Relaxed structures: amorphous In47Sn30Ga15Al8 oxide

A learned potential made each cell by melting and quenching, and DFT then relaxed it at 0 K.

A cell of the glass, with its volume free (Al3Ga6In17O61Sn11), relaxed in r2SCAN+rVV10:
98
Lattice="10.7301 0 0 0 10.7301 0 0 0 10.7301" pbc="T T T"
Al 1.692 1.18 0.196
In 6.388 2.81 0.22
Al 10.106 8.498 0.259
O 2.224 2.868 0.399
O 4.563 7.043 0.564
Sn 2.572 6.854 0.726
O 5.116 4.345 0.794
Al 8.76 6.172 0.86
O 9.025 9.857 0.993
O 6.031 9.238 1.114
O 10.721 1.606 1.252
Sn 0.475 3.672 1.296
In 4.394 0.029 1.419
O 10.079 7.258 1.537
O 2.285 0.411 1.705
O 1.696 5.305 1.735
In 3.463 3.631 1.854
O 9.632 4.769 1.853
O 7.371 6.324 1.973
O 7.325 2.985 2.202
Ga 6.126 7.691 2.18
O 4.661 1.956 2.303
O 2.239 7.822 2.432
Sn 0.914 0.926 3.059
O 1.438 2.923 3.09
O 0.021 9.743 3.13
In 8.682 10.15 3.089
O 4.525 9.838 3.239
In 8.151 4.693 3.333
In 0.436 6.632 3.25
O 4.89 7.15 3.425
Sn 6.063 2.378 3.627
O 3.764 4.548 3.643
O 7.174 8.667 3.615
O 7.014 0.599 3.883
Sn 3.281 8.43 4.035
O 9.884 1.061 4.166
O 6.434 4.242 4.531
O 9.237 6.304 4.472
Ga 5.964 9.88 4.524
O 2.06 10.547 4.499
Sn 4.955 5.661 4.844
O 1.291 7.952 4.777
O 9.16 3.616 4.87
In 2.407 3.832 5.016
O 1.018 5.367 5.015
O 4.877 2.059 5.186
Sn 0.374 9.682 5.219
In 7.922 7.663 5.409
O 9.187 9.339 5.435
O 3.554 7.011 5.547
O 4.285 9.475 5.632
Sn 9.21 1.91 5.844
O 1.847 2.049 5.788
In 3.498 0.678 5.865
O 6.175 6.742 6.045
In 9.953 5.065 6.188
O 4.11 4.538 6.337
O 6.708 9.559 6.273
In 1.811 6.891 6.631
O 10.447 0.443 6.765
O 7.45 1.788 6.779
In 5.573 3.205 7.003
In 4.981 8.108 7.181
O 0.705 8.74 7.164
O 10.23 2.978 7.323
O 8.642 7.507 7.423
Ga 6.642 0.203 7.527
O 8.319 4.897 7.53
O 5.015 1.237 7.612
O 2.505 0.144 7.719
Sn 1.145 1.76 7.678
O 0.7 5.594 7.75
In 9.423 9.367 7.694
O 3.083 7.892 8.144
O 2.453 3.105 8.278
Ga 7.934 6.35 8.682
O 5.364 9.651 8.658
O 7.945 10.38 8.828
O 6.131 6.98 8.948
Sn 1.765 9.224 8.891
O 5.783 3.951 8.957
Ga 1.637 4.544 9.007
Ga 4.227 0.404 9.066
In 9.113 3.727 9.057
O 0.542 1.323 9.542
O 10.497 9.604 9.55
O 2.956 5.559 9.845
Sn 5.01 5.547 9.936
In 6.845 8.912 10.022
O 8.17 2.225 10.06
O 0.134 4.261 10.102
O 8.093 5.193 10.223
O 8.61 7.637 10.246
O 2.811 10.541 10.164
In 9.413 0.655 10.388
O 5.22 1.076 10.51
O 1.237 7.974 10.476

A cell of the glass, with its volume free (Al3Ga5In18O61Sn11), relaxed in r2SCAN+rVV10:
98
Lattice="10.7716 0 0 0 10.7716 0 0 0 10.7716" pbc="T T T"
Al 0.498 7.14 0.001
In 3.427 5.261 0.086
O 9.131 2.035 0.172
O 4.391 3.39 0.459
O 4.422 9.261 0.52
O 1.435 8.593 0.623
O 7.374 0.129 0.731
O 7.374 8.009 0.718
O 1.66 5.99 0.915
O 1.091 3.167 1.098
O 8.192 5.348 1.227
In 6.309 4.317 1.299
O 5.106 6.089 1.281
Sn 9.014 8.984 1.398
O 10.295 7.241 1.705
In 2.868 2.106 1.781
In 5.659 10.195 1.868
In 8.561 1.494 2.118
O 9.973 10.552 2.078
Ga 1.151 4.67 2.216
In 1.769 7.694 2.466
O 4.629 1.096 2.591
O 6.96 2.892 2.62
O 2.895 4.035 2.707
O 10.155 4.408 2.877
Sn 9.019 6.157 2.918
O 8.51 8.289 3.204
O 1.899 0.933 3.296
In 5.419 6.846 3.319
O 3.551 7.828 3.445
O 7.217 0.404 3.538
O 5.895 8.887 3.504
O 1.434 5.975 3.683
O 9.802 1.748 3.787
O 7.214 5.741 3.756
O 1.028 8.991 3.934
Sn 0.161 0.077 3.96
Sn 5.859 1.888 3.967
Ga 10.35 3.375 4.458
Sn 2.707 4.774 4.596
O 4.659 5.36 4.64
Sn 7.503 9.381 4.639
O 4.168 2.793 4.831
O 9.79 6.473 4.759
O 1.356 3.277 5.03
In 3.111 8.948 5.115
O 9.426 9.936 5.224
In 2.658 1.446 5.278
In 10.653 8.14 5.533
O 9.077 3.917 5.639
O 6.573 2.678 5.681
O 4.054 10.674 5.747
O 1.182 0.062 5.819
In 8.13 5.763 5.753
O 7.285 7.747 5.839
Sn 5.054 4.065 6.204
O 6.75 10.549 6.156
O 1.783 7.82 6.337
In 8.115 1.257 6.527
O 10.065 1.875 6.556
O 3.112 4.701 6.629
O 4.36 7.779 6.581
O 6.344 5.511 6.958
O 0.509 4.87 7.159
Ga 6.063 7.429 7.165
Al 9.781 3.559 7.297
O 9.757 7.717 7.418
O 2.63 2.123 7.548
In 5.135 10.271 7.577
In 0.788 0.993 7.725
Al 1.881 3.86 7.746
O 8.848 5.109 7.88
Sn 2.864 7.583 7.996
O 8.106 2.72 8.136
O 5.214 3.572 8.158
Ga 10.494 6.172 8.204
O 8.346 0.143 8.49
O 6.199 8.647 8.528
O 3.313 9.491 8.482
O 0.248 2.963 8.601
Sn 7.046 4.396 8.64
In 9.63 9.362 8.633
O 5.524 1.023 9.069
O 1.207 7.075 9.064
O 0.626 10.32 9.121
O 2.664 4.035 9.325
Sn 3.996 2.435 9.405
O 4.011 6.682 9.388
O 6.912 6.144 9.594
Sn 7.511 1.397 9.825
O 10.129 5.679 10.111
O 6.885 3.308 10.329
O 9.644 8.167 10.318
In 2.523 9.953 10.343
In 5.557 7.763 10.375
In 10.458 3.524 10.491
O 2.913 1.185 10.601
Ga 8.399 6.56 10.617

A cell of the glass, with its volume free (Al3Ga6In17O61Sn11), relaxed in r2SCAN+rVV10:
98
Lattice="10.7814 0 0 0 10.7814 0 0 0 10.7814" pbc="T T T"
O 4.37 8.568 0.03
O 4.552 0.524 0.092
O 7.221 8.926 0.149
O 8.841 3.411 0.258
O 0.637 5.756 0.671
In 5.816 7.176 0.683
In 2.57 5.039 0.78
Sn 9.322 5.32 0.786
Sn 0.463 7.858 0.936
Sn 3.219 9.913 1.024
In 8.749 10.094 0.996
O 9.972 1.112 1.118
O 6.695 2.461 1.328
O 7.38 5.775 1.415
O 2.234 0.841 1.694
In 5.727 4.352 1.86
O 4.299 5.988 1.873
O 2.282 8.233 1.881
O 10.575 9.478 2.13
O 9.83 6.882 2.209
In 8.639 2.368 2.322
In 5.645 1.197 2.601
O 9.527 4.321 2.643
O 4.534 10.266 2.576
O 7.699 0.001 2.657
Sn 0.589 0.453 2.681
O 6.396 7.86 2.654
O 4.416 2.948 2.785
O 1.962 4.826 2.904
In 7.688 6.452 3.377
In 3.146 6.899 3.53
Sn 10.772 5.599 3.645
Ga 5.482 9.073 3.562
O 10.038 1.548 3.699
O 6.429 4.851 3.837
O 7.143 2.047 3.928
Sn 3.152 3.61 4.144
O 1.198 7.067 4.399
O 1.275 10.421 4.41
Ga 8.077 10.764 4.529
O 2.118 2.082 4.63
O 4.205 8.327 4.709
O 9.1 6.431 4.814
O 6.337 10.052 4.883
Ga 6.706 3.477 5.015
O 3.678 5.341 4.975
O 9.066 9.166 5.056
O 0.347 4.45 5.215
In 0.399 8.786 5.302
In 9.975 2.603 5.48
O 5.024 2.999 5.723
O 3.965 0.206 5.955
O 8.648 0.933 6.001
O 8.274 3.734 5.958
Sn 1.978 0.658 6.084
Sn 5.105 9.314 6.346
O 6.408 7.671 6.361
Sn 8.545 7.691 6.383
Al 3.596 5.395 6.733
O 0.539 1.876 6.841
In 0.825 5.82 6.851
O 10.498 7.56 6.95
O 1.343 9.764 6.985
Sn 4.775 1.676 7.177
O 2.696 6.851 7.154
O 2.42 4.231 7.253
O 8.014 5.977 7.445
O 6.08 0.154 7.602
Ga 8.786 4.335 7.675
O 5.005 5.157 7.752
Ga 6.271 6.462 7.813
In 8.238 0.318 7.91
O 2.867 1.671 7.875
Al 1.312 3.061 7.917
O 10.614 4.278 7.892
O 8.303 8.894 8.052
O 4.514 8.976 8.19
O 8.32 2.762 8.57
O 5.304 2.704 8.804
O 10.039 0.351 8.896
In 0.522 9.526 8.907
In 3.226 7.64 9.085
Al 4.593 4.356 9.449
O 6.411 7.207 9.431
O 1.147 2.757 9.661
Ga 8.273 7.852 9.662
In 5.747 9.979 9.732
O 1.335 7.83 9.825
O 3.671 5.83 9.924
O 9.076 6.2 9.852
O 7.427 0.681 9.996
In 10.061 2.059 9.993
Sn 6.953 2.669 10.086
O 2.066 10.382 10.14
In 2.819 1.586 10.2
O 6.079 4.463 10.426
O 9.83 8.769 10.487
O 3.585 3.445 10.701

A cell of the glass, with its volume free (Al3Ga5In18O63Sn12), relaxed in r2SCAN+rVV10:
101
Lattice="10.8624 0 0 0 10.8624 0 0 0 10.8624" pbc="T T T"
O 8.131 3.91 0.125
O 9.044 0.754 0.202
O 2.637 4.556 0.326
In 6.072 8 0.322
In 3.792 10.212 0.291
O 3.264 1.543 0.403
O 5.494 5.97 0.352
O 7.92 8.808 0.419
Sn 5.227 2.151 0.505
O 10.553 8.367 1.061
O 0.753 2.749 1.339
In 9.396 2.651 1.296
O 1.975 6.739 1.348
In 7.432 10.682 1.321
O 10.533 5.312 1.639
O 5.526 9.752 1.632
O 6.711 1.695 1.813
O 4.996 3.677 1.777
In 6.611 4.978 1.842
Ga 1.465 4.872 1.867
Ga 8.893 8.111 1.887
O 0.282 10.732 1.872
In 1.978 1.116 2.238
O 8.003 6.531 2.249
O 2.888 9.986 2.283
In 1.36 8.512 2.455
O 8.131 3.821 2.796
O 9.107 1.407 3.013
O 8.506 9.562 2.962
O 2.463 4.156 3.168
O 3.758 1.621 3.268
Sn 9.368 5.405 3.363
In 4.682 10.489 3.504
Sn 4.323 3.546 3.724
O 5.312 5.485 3.721
O 10.2 7.171 3.81
Sn 9.997 10.696 3.8
Sn 7.466 2.106 3.965
O 10.685 4.12 4.114
O 2.072 7.298 4.072
O 5.447 8.575 4.116
O 6.536 0.34 4.295
O 0.957 0.949 4.285
In 4.071 7.094 4.271
O 0.522 9.338 4.346
In 1.473 2.992 4.66
O 6.032 3.22 4.73
O 8.461 5.359 5.222
In 7.093 9.298 5.193
O 3.458 10.341 5.238
O 3.312 3.518 5.517
Sn 0.458 7.359 5.484
Ga 1.654 10.363 5.476
O 8.611 2.45 5.573
O 9.002 10.17 5.572
In 6.427 5.202 5.723
In 9.998 4.243 6.141
O 4.158 6.362 6.207
O 0.584 2.776 6.444
O 0.858 5.624 6.437
O 6.855 7.335 6.361
O 1.487 8.672 6.61
O 5.676 9.766 6.824
O 9.774 7.957 6.88
Ga 3.916 10.705 6.99
Al 8.767 1.881 7.199
In 2.904 4.778 7.153
O 1.908 0.209 7.26
O 5.43 4.162 7.299
Al 9.611 9.798 7.341
O 9.996 0.678 7.5
In 4.932 7.812 7.467
Ga 0.863 1.652 7.829
O 4.635 1.19 7.914
O 7.196 1.712 7.922
Al 5.631 2.578 8.011
O 9.475 3.301 7.992
Sn 8.137 7.383 8.011
O 7.69 5.318 8.092
O 8.07 9.449 8.174
O 3.651 9.279 8.283
O 2.288 3.137 8.438
In 6.463 10.72 8.522
Sn 1.687 9.017 8.596
O 3.897 5.914 8.785
O 10.604 9.488 8.951
O 6.321 7.47 9.057
In 5.85 5.231 9.195
Sn 9.1 4.584 9.414
O 1.617 7.183 9.461
O 9.207 6.627 9.629
O 0.571 1.462 9.705
O 5.54 3.194 9.713
O 0.164 4.556 9.982
Sn 1.626 3.075 10.299
O 5.715 0.315 10.404
O 1.821 9.939 10.427
Sn 3.201 6.437 10.587
Sn 10.743 10.591 10.698
In 0.075 6.641 10.775
O 4.071 8.197 10.771

A cell of the glass, with its volume free (Al3Ga6In17O61Sn11), relaxed in r2SCAN+rVV10:
98
Lattice="10.7705 0 0 0 10.7705 0 0 0 10.7705" pbc="T T T"
O 7.625 6.108 0.063
O 8.311 3.376 0.294
O 9.011 9.15 0.51
O 0.1 3.601 0.642
O 2.085 1.181 0.731
O 7.645 0.433 1.038
O 5.585 4.388 1.044
Sn 1.977 3.204 1.081
Al 6.069 6.167 1.076
O 10.5 6.672 1.138
O 1.257 9.382 1.284
O 4.542 9.872 1.272
O 6.644 7.912 1.435
In 9.281 1.954 1.544
O 2.367 5.172 1.615
In 9.025 5.195 1.553
Sn 5.727 0.785 1.658
Ga 0.099 8.188 2.146
Al 8.405 9.826 2.144
O 4.61 6.541 2.242
Sn 2.728 10.393 2.186
O 3.939 1.23 2.603
O 7.174 5.425 2.646
O 9.588 0.31 2.775
Sn 5.341 8.409 2.82
O 9.164 3.506 2.859
O 6.459 2.136 2.989
Ga 5.908 3.92 2.968
Al 3.426 5.437 2.999
O 9.236 8.51 3.032
O 1.515 3.089 3.129
O 6.634 10.095 3.09
O 4.028 3.795 3.366
O 3.603 9.015 3.622
O 1.725 0.455 3.748
O 1.02 7.954 3.78
O 9.58 5.822 4.013
Ga 10.722 0.29 4.229
Sn 3.008 2.153 4.199
In 10.595 3.909 4.213
O 6.192 7.478 4.452
O 3.024 6.052 4.58
In 6.178 0.705 4.671
Sn 7.641 5.774 4.657
O 5.959 4.692 4.76
In 10.025 7.765 4.894
O 10.421 1.876 5.145
Sn 2.561 7.964 5.127
O 4.277 0.967 5.287
O 9.982 9.912 5.508
O 7.491 1.918 5.667
O 8.33 7.29 5.967
O 1.977 9.646 6.012
O 0.391 4.334 6.127
In 4.6 5.608 6.108
Ga 6.696 8.218 6.084
O 2.392 2.426 6.159
O 6.729 10.016 6.154
O 7.989 4.701 6.439
O 0.728 7.291 6.544
O 4.026 7.653 6.486
In 8.493 0.407 6.681
In 3.128 0.283 6.944
Sn 0.452 2.381 6.913
O 5.058 3.669 7.108
Sn 7.035 3.086 7.23
O 6.224 6.917 7.417
In 0.379 9.398 7.352
O 3.001 5.211 7.488
Sn 0.98 5.538 7.633
O 9.352 2.431 7.733
O 1.118 0.673 7.904
O 9.356 10.133 8.132
Sn 3.319 3.36 8.19
In 8.026 5.967 8.166
O 7.067 1.249 8.368
O 3.784 1.515 8.495
O 1.206 3.456 8.486
O 3.97 9.773 8.463
In 4.862 7.979 8.599
O 10.002 5.333 8.743
O 7.011 4.166 8.917
O 8.732 7.704 9.02
In 5.357 0.348 9.204
O 0.882 9.021 9.323
O 1.577 6.429 9.38
In 9.903 3.323 9.565
O 6.557 9.338 9.609
In 8.371 10.699 9.815
In 10.552 7.368 9.958
In 0.98 0.116 10.099
O 3.208 3.774 10.236
O 4.922 6.712 10.263
O 9.988 1.202 10.41
Ga 6.529 3.444 10.548
In 3.121 5.849 10.578
Ga 7.643 8.023 10.562
O 5.567 1.814 10.721

A cell of the glass, with its volume free (Al3Ga5In18O61Sn11), relaxed in r2SCAN+rVV10:
98
Lattice="10.7683 0 0 0 10.7683 0 0 0 10.7683" pbc="T T T"
In 7.935 0.307 0.018
O 10.326 3.074 0.193
Al 3.142 1.259 0.433
Sn 2.925 4.131 0.627
In 5.393 6.211 0.574
In 0.088 10.049 0.674
O 6.861 4.708 0.849
O 4.277 2.691 0.883
O 7.099 2.079 1.019
In 2.319 7.281 1.032
In 8.428 7.291 0.979
O 8.808 9.28 1.066
In 5.152 9.245 1.155
O 1.549 0.767 1.371
O 9.516 0.779 1.623
O 4.125 0.22 1.65
O 3.733 5.719 1.705
O 6.466 7.511 1.92
Sn 0.03 2.324 1.992
O 1.658 3.552 2.148
O 6.686 10.459 2.265
Sn 7.346 3.49 2.42
O 3.397 8.57 2.56
O 1.368 6.766 2.828
O 9.147 6.861 2.845
O 0.055 9.314 2.788
Sn 8.69 10.186 2.934
O 9.253 3.322 3.027
In 2.118 10.269 3.112
Sn 5.197 0.712 3.279
Al 10.707 7.578 3.372
O 6.042 2.451 3.671
In 3.419 6.673 3.748
O 6.726 4.935 3.755
Sn 7.21 6.974 3.812
O 3.247 1.163 3.922
O 0.564 1.706 3.893
In 2.184 3.101 4.192
O 7.915 8.881 4.24
O 3.488 4.664 4.266
O 8.623 0.784 4.391
O 5.388 7.241 4.578
O 5.323 10.365 4.933
In 5.169 3.788 5.031
In 9.719 2.479 5.052
O 0.007 7.712 5.096
O 1.99 9.783 5.176
O 0.58 3.921 5.437
O 8.219 6.461 5.468
In 7.492 10.481 5.743
O 3.07 7.24 5.771
In 2.956 0.594 6.072
O 3.756 2.551 6.06
In 4.849 8.572 6.084
O 8.474 3.541 6.347
Ga 9.369 7.536 6.419
Sn 1.468 8.233 6.413
O 9.218 9.357 6.633
O 6.66 1.408 6.705
O 5.287 4.867 6.809
In 7.303 5.2 6.791
Sn 0.76 4.923 7.074
O 6.456 9.533 7.245
O 0.182 6.77 7.344
O 9.681 1.334 7.412
O 1.829 1.726 7.528
O 3.835 9.96 7.453
Ga 8.02 2.255 7.665
O 2.621 4.617 7.726
O 5.493 7.335 7.844
Ga 3.265 2.835 7.914
O 1.025 9.538 7.894
O 8.29 6.782 7.99
Sn 4.078 5.98 8.09
Ga 9.95 10.246 8.109
O 2.653 7.415 8.262
In 5.514 0.444 8.352
O 10.608 4.118 8.604
O 4.773 2.34 8.776
O 7.448 4.223 8.783
Sn 7.041 8.406 8.759
In 0.427 2.081 9.048
O 7.301 1.529 9.244
Sn 2.724 9.188 9.182
O 8.66 9.432 9.264
Al 8.136 5.683 9.415
O 10.403 0.357 9.759
O 4.456 4.99 9.844
O 3.417 0.093 9.9
O 2.244 2.619 10.124
O 6.161 9.827 10.065
In 6.068 3.14 10.24
O 7.034 6.914 10.152
Ga 0.03 4.746 10.398
O 9.45 5.948 10.526
O 4.077 7.936 10.62
O 1.362 8.682 10.634
O 1.638 5.523 10.689
